Relaxed surfaces of LaCu4Ag (Cmmm)

Miller indices refer to the conventional cell with roughly a = 5.0 Å, b = 9.6 Å, c = 4.1 Å. A slab's termination, or an adsorbate's site, needn't be the most stable one. Unless it was free, the lattice is the bulk crystal's, which may come from another functional.

A (010) slab (3 Ag, 12 Cu and 3 La atoms), relaxed in r2SCAN with the first 6 atoms held:
18
Lattice="4.1619 0 0 0 5.0703 0 0 0 28.0494" pbc="T T F"
Cu 0 2.535 12.547
Cu 2.081 1.268 13.138
Cu 2.081 3.803 13.138
Cu 0 0 13.729
Ag 2.081 0 15.502
La 0 2.535 15.502
Cu 0 0 7.96
Cu 2.081 1.227 8.51
Cu 2.081 3.843 8.51
Cu 0 2.535 8.775
La 0 0 10.725
Ag 2.081 2.535 10.79
Cu 0 0 17.299
Cu 2.081 1.246 17.874
Cu 2.081 3.824 17.874
Cu 0 2.535 18.437
La 0 0 20.203
Ag 2.081 2.535 20.171

A (110) slab (3 Ag, 12 Cu and 3 La atoms), relaxed in r2SCAN with the first 6 atoms held:
18
Lattice="4.1619 0 0 0 5.3643 0 0 0 27.6488" pbc="T T F"
La 0 2.396 12.288
Cu 2.081 5.078 12.288
Cu 0 5.157 13.685
Cu 2.081 0.912 14.523
Ag 2.081 3.594 14.523
Cu 0 2.032 15.36
La 0 5.257 7.803
Cu 2.081 2.747 7.921
Cu 0 2.703 9.267
Ag 2.081 1.161 10.01
Cu 2.081 3.897 10.057
Cu 0 5.012 10.857
Cu 2.081 2.102 16.749
La 0 4.809 16.782
Cu 0 2.202 18.244
Cu 2.081 3.404 18.848
Ag 2.081 0.682 19.044
Cu 0 4.438 19.559

A (001) slab (4 Ag, 16 Cu and 4 La atoms), relaxed in r2SCAN with the first 12 atoms held:
24
Lattice="5.0703 0 0 2.5351 4.7275 0 0 0 30.2066" pbc="T T F"
La 0 0 11.982
Cu 2.535 1.773 11.982
Cu 5.07 2.954 11.982
Ag 2.535 0 14.063
Cu 1.268 2.364 14.063
Cu 3.803 2.364 14.063
La 0 0 16.144
Cu 2.535 1.773 16.144
Cu 5.07 2.954 16.144
Ag 2.535 0 18.225
Cu 1.268 2.364 18.225
Cu 3.803 2.364 18.225
La 0 0 7.632
Cu 2.535 1.84 7.893
Cu 5.07 2.887 7.893
Ag 2.535 0 9.855
Cu 1.268 2.364 9.935
Cu 3.803 2.364 9.935
Cu 2.535 1.738 20.264
Cu 5.07 2.99 20.264
La 0 0 20.471
Cu 1.268 2.364 22.26
Cu 3.803 2.364 22.26
Ag 2.535 0 22.434

A (131) slab (10 Ag, 40 Cu and 10 La atoms), relaxed in r2SCAN:
60
Lattice="6.7895 0 0 -1.3159 13.0532 0 0 0 26.8964" pbc="T T F"
Cu 6.756 0.278 8.24
Cu 6.247 2.587 8.874
La 1.769 4.802 8.918
Cu 5.567 9.001 8.896
La 1.054 11.281 8.859
Ag 2.042 1.577 8.953
Ag 1.283 8.056 8.978
Cu 4.512 0.472 9.145
Cu 5.106 4.87 9.09
Cu 3.879 7.017 9.141
Cu 4.464 11.318 9.067
Cu 4.134 2.755 10.082
Cu 3.44 9.265 10.071
Cu 2.996 11.526 11.039
La 6.634 0.636 11.139
Cu 3.699 5.013 11.079
Cu 3.173 0.684 11.21
Ag 6.291 3.929 11.198
Cu 2.497 7.202 11.195
La 5.95 7.172 11.178
Ag 5.601 10.434 11.219
Cu 2.001 2.913 11.341
Cu 1.32 9.437 11.341
Cu 1.558 5.163 12.308
Cu 0.89 11.686 12.314
Cu 1.855 0.888 13.308
Cu 1.198 7.41 13.305
Cu 0.637 3.06 13.448
La 4.032 3.06 13.448
Cu -0.02 9.587 13.448
La 3.374 9.587 13.448
Ag 3.051 12.843 13.438
Ag 3.697 6.331 13.459
Cu 6.21 5.233 13.588
Cu 5.551 11.764 13.591
Cu 6.507 0.958 14.588
Cu 5.859 7.488 14.583
Cu 6.064 3.208 15.555
Cu 5.428 9.737 15.555
Ag 1.773 2.192 15.698
Cu 4.892 5.437 15.686
Ag 1.148 8.74 15.677
La 0.799 12.002 15.718
Cu 4.252 11.972 15.701
Cu 4.365 1.108 15.818
La 1.43 5.485 15.758
Cu 3.752 7.648 15.857
Cu 3.93 3.366 16.814
Cu 3.309 9.909 16.826
Cu 2.958 1.25 17.806
Cu 3.552 5.648 17.752
Cu 2.284 7.856 17.83
Cu 2.87 12.157 17.755
Ag 6.022 4.544 17.944
Ag 5.465 11.118 17.918
La 6.296 1.319 17.979
Cu 1.817 3.533 18.022
La 5.695 7.893 18.037
Cu 1.181 10.173 18.001
Cu 1.308 5.843 18.656
